Relaxed structures from a DFT study of Au on Mo's site at the 1/2⟨111⟩ 71° mixed dislocation in Mo (Im-3m)

They can include metastable forms and reference structures, such as a clean host or a free molecule. Learned potentials proposed many of the starting structures, and made any amorphous part.

The defect in the dipole's cell (AuMo608), relaxed in PBEsol with the first 420 atoms held:
609
Lattice="37.2058 0 -0.4518 1.2365 31.0146 0.4354 0 0 8.1315" pbc="T T T"
Mo 36.503 13.11 -0.17
Mo 28.993 4.07 -0.117
Mo 36.82 4.25 -0.085
Mo 21.181 4.267 -0.144
Mo 25.13 6.333 -0.12
Mo 32.86 6.316 -0.112
Mo 17.371 6.608 -0.111
Mo 28.992 8.49 -0.117
Mo 36.648 8.634 -0.127
Mo 21.357 8.67 -0.1
Mo 32.789 10.741 -0.128
Mo 25.204 10.775 -0.101
Mo 28.992 12.929 -0.115
Mo 21.506 13.174 -0.055
Mo 13.905 9.036 0.001
Mo 17.725 11.089 -0.047
Mo 14.124 13.567 0.037
Mo 17.855 15.637 0.018
Mo 10.41 11.468 0.111
Mo 10.399 15.875 0.106
Mo 6.924 9.01 0.228
Mo 6.688 13.537 0.182
Mo 2.95 15.581 0.2
Mo 3.434 6.584 0.337
Mo 3.089 11.046 0.273
Mo 3.693 2.279 0.429
Mo 7.634 4.643 0.438
Mo 38.205 30.953 0.424
Mo 7.77 0.3 0.521
Mo 15.705 0.194 0.643
Mo 11.747 2.535 0.604
Mo 19.779 2.158 0.719
Mo 15.888 4.507 0.737
Mo 11.963 6.821 0.708
Mo 35.222 15.301 0.719
Mo 35.569 2.031 0.842
Mo 31.592 4.093 0.797
Mo 23.794 4.17 0.767
Mo 27.705 6.286 0.785
Mo 35.445 6.386 0.794
Mo 19.969 6.503 0.786
Mo 31.546 8.502 0.784
Mo 23.896 8.584 0.795
Mo 16.336 8.886 0.841
Mo 27.727 10.72 0.792
Mo 35.31 10.815 0.764
Mo 20.198 10.967 0.831
Mo 31.505 12.939 0.774
Mo 23.987 13.062 0.827
Mo 16.582 13.432 0.902
Mo 20.321 15.509 0.894
Mo 5.072 28.987 0.946
Mo 9.275 9.206 1.041
Mo 12.848 11.391 0.952
Mo 9.16 13.642 1.036
Mo 12.898 15.846 0.98
Mo 16.654 17.957 0.961
Mo 9.136 18.08 1.014
Mo 5.331 20.204 1.024
Mo 12.914 20.298 0.997
Mo 16.745 22.435 0.993
Mo 9.094 22.517 1.004
Mo 5.196 24.632 0.994
Mo 12.935 24.733 1.003
Mo 16.847 26.849 1.021
Mo 9.049 26.926 0.991
Mo 12.955 29.146 1.013
Mo 5.542 11.198 1.137
Mo 5.418 15.718 1.07
Mo 1.664 17.777 1.082
Mo 6.079 6.699 1.244
Mo 1.978 8.735 1.219
Mo 1.771 13.242 1.159
Mo 2.253 4.361 1.279
Mo 2.436 0.066 1.365
Mo 6.379 2.417 1.367
Mo 10.411 0.344 1.469
Mo 10.405 4.759 1.465
Mo 18.37 0.067 1.57
Mo 14.434 2.425 1.569
Mo 37.691 15.438 1.589
Mo 26.396 4.1 1.68
Mo 34.199 4.157 1.712
Mo 18.549 4.379 1.656
Mo 30.28 6.28 1.691
Mo 22.553 6.41 1.687
Mo 14.726 6.717 1.691
Mo 26.442 8.519 1.693
Mo 34.1 8.553 1.686
Mo 18.83 8.77 1.719
Mo 30.258 10.707 1.687
Mo 22.694 10.862 1.719
Mo 26.483 12.975 1.71
Mo 34.012 13.005 1.66
Mo 15.277 11.234 1.798
Mo 19.039 13.299 1.776
Mo 19.135 17.845 1.843
Mo 11.562 9.219 1.891
Mo 11.65 13.653 1.893
Mo 7.902 15.827 1.942
Mo 15.384 15.757 1.855
Mo 11.649 18.09 1.903
Mo 15.437 20.244 1.889
Mo 7.852 20.278 1.916
Mo 3.993 22.384 1.915
Mo 11.648 22.529 1.905
Mo 7.78 24.703 1.9
Mo 15.511 24.686 1.909
Mo 3.821 26.769 1.873
Mo 11.648 26.949 1.905
Mo 7.714 29.086 1.871
Mo 15.577 29.082 1.937
Mo 7.973 11.368 1.982
Mo 4.231 13.387 2.03
Mo 4.138 17.908 1.959
Mo 0.83 6.478 2.149
Mo 4.482 8.855 2.097
Mo 0.609 10.919 2.105
Mo 1.02 2.149 2.216
Mo 4.919 4.491 2.198
Mo 8.834 6.815 2.218
Mo 5.109 0.192 2.293
Mo 9.07 2.532 2.331
Mo 13.05 0.301 2.416
Mo 17.114 2.289 2.507
Mo 13.177 4.653 2.495
Mo 36.503 13.11 2.54
Mo 28.993 4.07 2.593
Mo 36.82 4.25 2.625
Mo 21.181 4.267 2.567
Mo 25.13 6.333 2.59
Mo 32.86 6.316 2.599
Mo 17.371 6.608 2.6
Mo 28.992 8.49 2.594
Mo 36.648 8.634 2.584
Mo 21.357 8.67 2.61
Mo 32.789 10.741 2.583
Mo 25.204 10.775 2.61
Mo 28.992 12.929 2.596
Mo 13.905 9.036 2.712
Mo 17.725 11.089 2.663
Mo 21.506 13.174 2.656
Mo 14.124 13.567 2.748
Mo 17.855 15.637 2.729
Mo 2.414 28.87 2.735
Mo 10.41 11.467 2.822
Mo 10.399 15.875 2.816
Mo 6.629 18.014 2.839
Mo 14.158 18.044 2.789
Mo 2.826 20.1 2.846
Mo 17.947 20.157 2.78
Mo 10.383 20.311 2.812
Mo 6.541 22.465 2.813
Mo 14.199 22.5 2.805
Mo 2.604 24.541 2.802
Mo 10.36 24.739 2.807
Mo 6.441 26.862 2.786
Mo 14.244 26.919 2.819
Mo 10.339 29.147 2.796
Mo 6.924 9.01 2.939
Mo 6.688 13.537 2.893
Mo 2.95 15.581 2.911
Mo 18.212 28.98 2.86
Mo 3.434 6.584 3.047
Mo 3.089 11.046 2.983
Mo 3.693 2.279 3.139
Mo 7.634 4.643 3.148
Mo 38.205 30.953 3.135
Mo 7.77 0.3 3.232
Mo 11.747 2.535 3.315
Mo 15.705 0.194 3.353
Mo 19.779 2.158 3.43
Mo 15.888 4.507 3.448
Mo 11.963 6.821 3.419
Mo 35.222 15.301 3.429
Mo 31.592 4.093 3.508
Mo 23.794 4.17 3.477
Mo 27.705 6.286 3.495
Mo 35.445 6.386 3.505
Mo 19.969 6.503 3.497
Mo 31.546 8.502 3.495
Mo 23.896 8.584 3.505
Mo 27.727 10.72 3.502
Mo 35.31 10.815 3.475
Mo 20.198 10.967 3.542
Mo 31.505 12.939 3.485
Mo 23.987 13.062 3.537
Mo 35.569 2.031 3.553
Mo 16.336 8.886 3.552
Mo 16.582 13.432 3.612
Mo 20.321 15.509 3.605
Mo 12.848 11.391 3.662
Mo 9.16 13.642 3.746
Mo 12.898 15.846 3.691
Mo 16.654 17.957 3.672
Mo 9.136 18.08 3.725
Mo 5.331 20.204 3.735
Mo 12.914 20.298 3.707
Mo 16.745 22.435 3.704
Mo 9.094 22.517 3.714
Mo 5.196 24.632 3.704
Mo 12.935 24.733 3.714
Mo 16.847 26.849 3.732
Mo 9.049 26.926 3.701
Mo 5.072 28.987 3.657
Mo 12.955 29.146 3.724
Mo 9.274 9.205 3.752
Mo 5.542 11.198 3.848
Mo 5.418 15.718 3.78
Mo 1.664 17.777 3.792
Mo 1.978 8.735 3.929
Mo 1.771 13.242 3.869
Mo 2.253 4.361 3.99
Mo 6.079 6.699 3.954
Mo 2.436 0.066 4.075
Mo 6.379 2.417 4.078
Mo 10.411 0.344 4.179
Mo 10.405 4.759 4.176
Mo 18.37 0.067 4.28
Mo 14.434 2.425 4.279
Mo 37.691 15.438 4.299
Mo 26.396 4.1 4.39
Mo 34.199 4.157 4.423
Mo 18.549 4.379 4.367
Mo 30.28 6.28 4.402
Mo 22.553 6.41 4.398
Mo 14.726 6.717 4.402
Mo 26.442 8.519 4.404
Mo 34.1 8.553 4.396
Mo 18.83 8.77 4.429
Mo 30.258 10.707 4.397
Mo 22.694 10.862 4.429
Mo 26.483 12.975 4.42
Mo 34.012 13.005 4.37
Mo 15.277 11.234 4.509
Mo 19.039 13.299 4.487
Mo 11.562 9.219 4.602
Mo 11.65 13.653 4.603
Mo 15.384 15.757 4.565
Mo 19.135 17.845 4.553
Mo 11.649 18.09 4.613
Mo 15.437 20.244 4.6
Mo 7.852 20.278 4.627
Mo 3.993 22.384 4.626
Mo 11.648 22.529 4.616
Mo 7.78 24.703 4.61
Mo 15.511 24.686 4.619
Mo 3.821 26.769 4.584
Mo 11.648 26.949 4.616
Mo 7.714 29.086 4.581
Mo 15.577 29.082 4.647
Mo 7.973 11.368 4.693
Mo 4.231 13.387 4.741
Mo 7.902 15.827 4.653
Mo 4.138 17.908 4.669
Mo 4.482 8.855 4.808
Mo 0.609 10.919 4.816
Mo 1.02 2.149 4.926
Mo 4.919 4.491 4.909
Mo 0.83 6.478 4.86
Mo 8.834 6.815 4.928
Mo 5.109 0.192 5.004
Mo 9.07 2.532 5.041
Mo 13.05 0.301 5.126
Mo 17.114 2.289 5.218
Mo 13.177 4.653 5.205
Mo 28.993 4.07 5.304
Mo 36.82 4.25 5.336
Mo 21.181 4.267 5.277
Mo 25.13 6.333 5.301
Mo 32.86 6.316 5.309
Mo 17.371 6.608 5.31
Mo 28.992 8.49 5.304
Mo 36.648 8.634 5.294
Mo 21.357 8.67 5.321
Mo 32.788 10.741 5.293
Mo 25.204 10.775 5.32
Mo 28.992 12.929 5.307
Mo 36.503 13.11 5.251
Mo 13.905 9.036 5.422
Mo 17.725 11.089 5.374
Mo 21.506 13.174 5.366
Mo 17.855 15.637 5.439
Mo 2.414 28.87 5.445
Mo 10.41 11.467 5.532
Mo 14.124 13.567 5.459
Mo 10.399 15.875 5.527
Mo 14.158 18.044 5.5
Mo 17.947 20.157 5.49
Mo 10.383 20.311 5.522
Mo 6.541 22.465 5.524
Mo 14.199 22.5 5.516
Mo 2.604 24.541 5.512
Mo 10.36 24.739 5.518
Mo 6.441 26.862 5.497
Mo 14.244 26.919 5.529
Mo 10.339 29.147 5.507
Mo 6.924 9.01 5.649
Mo 6.688 13.537 5.603
Mo 2.95 15.581 5.621
Mo 6.629 18.014 5.55
Mo 2.826 20.1 5.556
Mo 18.212 28.98 5.57
Mo 3.089 11.046 5.694
Mo 3.693 2.279 5.85
Mo 3.434 6.584 5.758
Mo 38.205 30.953 5.845
Mo 7.77 0.3 5.942
Mo 7.634 4.642 5.859
Mo 11.747 2.535 6.025
Mo 15.705 0.194 6.064
Mo 19.779 2.158 6.14
Mo 11.963 6.821 6.129
Mo 35.222 15.301 6.14
Mo 31.592 4.093 6.218
Mo 23.794 4.17 6.188
Mo 15.888 4.507 6.158
Mo 27.705 6.286 6.206
Mo 35.445 6.386 6.215
Mo 19.969 6.503 6.207
Mo 31.546 8.502 6.205
Mo 23.896 8.584 6.216
Mo 27.727 10.72 6.213
Mo 35.31 10.815 6.185
Mo 31.505 12.939 6.195
Mo 23.987 13.062 6.248
Mo 35.569 2.031 6.263
Mo 16.336 8.886 6.262
Mo 20.198 10.967 6.252
Mo 16.582 13.432 6.323
Mo 20.321 15.509 6.315
Mo 12.848 11.39 6.373
Mo 12.898 15.846 6.401
Mo 16.654 17.957 6.382
Mo 9.136 18.08 6.435
Mo 5.331 20.204 6.445
Mo 12.914 20.298 6.418
Mo 16.745 22.435 6.415
Mo 9.094 22.517 6.425
Mo 5.196 24.632 6.415
Mo 12.935 24.733 6.424
Mo 16.847 26.849 6.442
Mo 9.049 26.926 6.412
Mo 5.072 28.987 6.367
Mo 12.955 29.146 6.434
Mo 9.274 9.206 6.463
Mo 9.16 13.642 6.457
Mo 5.418 15.718 6.491
Mo 1.664 17.777 6.503
Mo 1.978 8.735 6.64
Mo 5.542 11.198 6.558
Mo 1.771 13.242 6.58
Mo 2.253 4.361 6.7
Mo 6.079 6.699 6.665
Mo 2.436 0.066 6.786
Mo 6.379 2.417 6.789
Mo 10.411 0.344 6.89
Mo 10.405 4.758 6.887
Mo 18.37 0.067 6.991
Mo 14.434 2.425 6.99
Mo 37.691 15.438 7.009
Mo 26.396 4.1 7.101
Mo 34.199 4.157 7.134
Mo 18.549 4.379 7.078
Mo 30.28 6.28 7.113
Mo 22.553 6.41 7.109
Mo 14.726 6.717 7.113
Mo 26.442 8.519 7.115
Mo 34.1 8.553 7.107
Mo 18.83 8.77 7.14
Mo 30.258 10.707 7.108
Mo 22.694 10.862 7.14
Mo 26.483 12.975 7.131
Mo 34.012 13.005 7.081
Mo 15.277 11.234 7.22
Mo 19.039 13.299 7.198
Mo 11.562 9.219 7.313
Mo 11.65 13.653 7.314
Mo 15.384 15.757 7.276
Mo 19.135 17.845 7.264
Mo 11.649 18.09 7.324
Mo 15.437 20.244 7.311
Mo 7.852 20.278 7.338
Mo 3.993 22.384 7.337
Mo 11.648 22.529 7.327
Mo 7.78 24.703 7.321
Mo 15.511 24.686 7.33
Mo 3.821 26.769 7.295
Mo 11.648 26.949 7.327
Mo 7.714 29.086 7.292
Mo 7.973 11.368 7.404
Mo 7.902 15.827 7.364
Mo 4.138 17.908 7.38
Mo 15.577 29.082 7.358
Mo 4.482 8.855 7.519
Mo 0.609 10.919 7.527
Mo 4.231 13.387 7.452
Mo 1.02 2.149 7.637
Mo 4.919 4.491 7.62
Mo 0.83 6.478 7.571
Mo 8.834 6.815 7.639
Mo 5.109 0.192 7.715
Mo 13.05 0.301 7.837
Mo 9.07 2.532 7.752
Mo 17.114 2.289 7.929
Mo 13.177 4.653 7.916
Mo 14.158 18.044 8.211
Mo 17.947 20.157 8.201
Mo 10.383 20.311 8.233
Mo 6.541 22.465 8.235
Mo 14.199 22.5 8.227
Mo 2.604 24.541 8.223
Mo 10.36 24.739 8.229
Mo 6.441 26.862 8.208
Mo 14.244 26.919 8.24
Mo 2.414 28.87 8.156
Mo 10.339 29.147 8.218
Mo 6.629 18.014 8.261
Mo 2.826 20.1 8.267
Mo 18.212 28.98 8.281
Mo 32.738 15.196 -0.155
Mo 25.066 1.932 -0.146
Mo 32.928 1.937 -0.08
Mo 25.256 15.258 -0.069
Mo 21.599 17.715 0.011
Mo 25.348 19.762 -0.014
Mo 21.802 22.247 0.072
Mo 25.909 24.275 0.107
Mo 22.098 26.639 0.137
Mo 26.225 28.573 0.23
Mo 22.276 30.948 0.222
Mo 30.344 26.388 0.278
Mo 30.232 30.676 0.324
Mo 34.275 28.614 0.425
Mo 34.582 24.324 0.543
Mo 35.092 19.826 0.647
Mo 31.479 17.384 0.749
Mo 31.334 21.835 0.729
Mo 27.684 1.872 0.777
Mo 27.744 15.17 0.806
Mo 27.785 19.632 0.83
Mo 24.056 17.579 0.886
Mo 24.287 22.118 0.947
Mo 20.437 20.05 0.957
Mo 1.457 22.282 1.021
Mo 20.672 24.517 1.002
Mo 1.187 26.658 0.961
Mo 24.764 26.499 1.059
Mo 20.865 28.86 1.072
Au 29.164 24.182 1.158
Mo 28.905 28.472 1.193
Mo 24.942 30.817 1.153
Mo 32.878 30.73 1.27
Mo 33.042 26.395 1.359
Mo 36.954 28.744 1.361
Mo 37.548 19.973 1.514
Mo 33.702 22.014 1.547
Mo 37.215 24.435 1.451
Mo 22.43 2.036 1.641
Mo 33.949 17.489 1.603
Mo 30.3 1.874 1.704
Mo 30.242 15.146 1.68
Mo 26.514 17.445 1.747
Mo 30.216 19.569 1.674
Mo 22.784 15.378 1.768
Mo 22.907 19.922 1.834
Mo 26.711 21.976 1.781
Mo 19.28 22.35 1.889
Mo 23.259 24.406 1.909
Mo 19.461 26.754 1.933
Mo 27.461 26.341 2.036
Mo 23.536 28.723 1.997
Mo 27.597 30.704 2.087
Mo 31.593 28.502 2.18
Mo 35.537 30.832 2.207
Mo 31.912 24.197 2.316
Mo 35.735 26.535 2.301
Mo 36.155 22.165 2.397
Mo 36.408 17.634 2.468
Mo 32.657 19.662 2.509
Mo 25.066 1.934 2.564
Mo 32.928 1.937 2.63
Mo 32.738 15.197 2.555
Mo 25.257 15.26 2.641
Mo 28.99 17.367 2.599
Mo 29.061 21.838 2.61
Mo 21.599 17.716 2.721
Mo 25.358 19.785 2.696
Mo 21.801 22.246 2.781
Mo 25.885 24.288 2.822
Mo 18.088 24.61 2.813
Mo 22.094 26.639 2.848
Mo 26.215 28.583 2.939
Mo 22.275 30.95 2.932
Mo 30.256 26.253 3.041
Mo 30.232 30.674 3.035
Mo 34.271 28.614 3.137
Mo 34.59 24.324 3.256
Mo 35.091 19.826 3.357
Mo 27.684 1.871 3.488
Mo 27.743 15.171 3.516
Mo 31.479 17.382 3.458
Mo 27.781 19.617 3.539
Mo 31.351 21.822 3.45
Mo 24.054 17.578 3.593
Mo 20.438 20.05 3.668
Mo 24.283 22.119 3.661
Mo 1.456 22.282 3.731
Mo 20.667 24.517 3.716
Mo 1.188 26.658 3.671
Mo 24.756 26.5 3.774
Mo 20.867 28.86 3.783
Mo 28.581 24.205 3.865
Mo 28.909 28.469 3.901
Mo 24.942 30.817 3.864
Mo 32.878 30.729 3.981
Mo 33.03 26.391 4.07
Mo 36.956 28.744 4.071
Mo 37.548 19.973 4.225
Mo 37.214 24.434 4.163
Mo 33.949 17.489 4.314
Mo 33.708 22.016 4.26
Mo 30.3 1.876 4.413
Mo 22.433 2.033 4.351
Mo 30.241 15.146 4.391
Mo 30.221 19.557 4.377
Mo 22.785 15.378 4.479
Mo 26.513 17.444 4.453
Mo 22.906 19.922 4.542
Mo 26.709 21.975 4.491
Mo 19.28 22.349 4.6
Mo 23.264 24.407 4.616
Mo 19.46 26.754 4.644
Mo 27.46 26.356 4.747
Mo 23.535 28.726 4.709
Mo 27.592 30.711 4.797
Mo 31.575 28.483 4.877
Mo 35.539 30.832 4.917
Mo 31.863 24.204 5.01
Mo 35.737 26.535 5.011
Mo 36.157 22.163 5.11
Mo 36.408 17.634 5.178
Mo 32.658 19.662 5.223
Mo 25.066 1.933 5.275
Mo 32.926 1.935 5.342
Mo 32.738 15.196 5.266
Mo 28.992 17.363 5.312
Mo 29.051 21.761 5.299
Mo 25.256 15.257 5.352
Mo 21.598 17.716 5.432
Mo 25.351 19.766 5.403
Mo 21.797 22.249 5.493
Mo 25.894 24.289 5.543
Mo 18.087 24.61 5.524
Mo 22.096 26.635 5.561
Mo 22.275 30.949 5.643
Mo 30.249 26.247 5.74
Mo 26.226 28.566 5.659
Mo 30.233 30.673 5.744
Mo 34.277 28.616 5.843
Mo 34.575 24.323 5.968
Mo 35.093 19.825 6.069
Mo 27.685 1.87 6.198
Mo 27.743 15.171 6.226
Mo 31.479 17.382 6.17
Mo 27.779 19.607 6.248
Mo 31.342 21.837 6.164
Mo 24.055 17.577 6.304
Mo 20.438 20.05 6.378
Mo 24.28 22.116 6.364
Mo 1.457 22.282 6.442
Mo 20.667 24.516 6.426
Mo 1.188 26.658 6.382
Mo 28.654 24.12 6.472
Mo 24.761 26.501 6.487
Mo 20.865 28.86 6.493
Mo 28.895 28.483 6.606
Mo 24.944 30.815 6.574
Mo 32.879 30.729 6.686
Mo 33.045 26.393 6.771
Mo 36.955 28.744 6.781
Mo 37.548 19.973 6.935
Mo 37.214 24.435 6.872
Mo 33.949 17.488 7.025
Mo 33.704 22.019 6.971
Mo 30.301 1.877 7.124
Mo 22.431 2.035 7.062
Mo 30.243 15.146 7.102
Mo 30.222 19.557 7.095
Mo 22.784 15.378 7.19
Mo 26.514 17.442 7.168
Mo 26.686 21.939 7.186
Mo 22.904 19.919 7.254
Mo 19.28 22.35 7.311
Mo 23.277 24.409 7.333
Mo 19.461 26.753 7.355
Mo 23.537 28.723 7.419
Mo 27.519 26.305 7.475
Mo 27.594 30.708 7.51
Mo 31.6 28.516 7.584
Mo 35.539 30.834 7.628
Mo 31.859 24.229 7.704
Mo 35.738 26.534 7.722
Mo 36.156 22.165 7.82
Mo 36.408 17.634 7.889
Mo 32.657 19.666 7.932
Mo 28.989 17.366 8.024
Mo 28.999 21.789 8.006
Mo 18.087 24.611 8.235
